Relaxed structures from a DFT study of a stack of MoSe2, WSe2 and WSe2 (bottom to top) in AbA BcB CaC stacking; sites lettered from the bottom, anions in capitals, strained to a common lattice

They can include metastable forms, forms that only their symmetry keeps from distorting, and reference structures, such as a clean host or a free molecule. Many lattices were held, and may come from another functional.

A free-standing sheet (1 Mo, 6 Se and 2 W atoms), relaxed in r2SCAN+rVV10:
9
Lattice="2.8604 -1.6514 0 2.8604 1.6514 0 0 0 31" pbc="T T F"
Se 0 0 7.229
Mo 1.907 0 8.889
Se 0 0 10.551
Se 1.907 0 13.822
W 3.814 0 15.49
Se 1.907 0 17.158
Se 3.814 0 20.44
W 0 0 22.108
Se 3.814 0 23.775

A free-standing sheet (1 Mo, 6 Se and 2 W atoms), relaxed in rev-vdW-DF2:
9
Lattice="2.8555 -1.6486 0 2.8555 1.6486 0 0 0 31" pbc="T T F"
Se 0 0 7.271
Mo 1.904 0 8.947
Se 0 0 10.627
Se 1.904 0 13.797
W 3.807 0 15.485
Se 1.904 0 17.175
Se 3.807 0 20.358
W 0 0 22.047
Se 3.807 0 23.734

A free-standing sheet (1 Mo, 6 Se and 2 W atoms), relaxed in optB86b-vdW:
9
Lattice="2.8534 -1.6474 0 2.8534 1.6474 0 0 0 31" pbc="T T F"
Se 0 0 7.255
Mo 1.902 0 8.932
Se 0 0 10.612
Se 1.902 0 13.796
W 3.805 0 15.485
Se 1.902 0 17.175
Se 3.805 0 20.373
W 0 0 22.062
Se 3.805 0 23.75

A free-standing sheet (1 Mo, 6 Se and 2 W atoms), relaxed in LDA:
9
Lattice="2.8144 -1.6249 0 2.8144 1.6249 0 0 0 31" pbc="T T F"
Se 0 0 7.422
Mo 1.876 0 9.08
Se 0 0 10.744
Se 1.876 0 13.809
W 3.753 0 15.482
Se 1.876 0 17.157
Se 3.753 0 20.24
W 0 0 21.913
Se 3.753 0 23.585
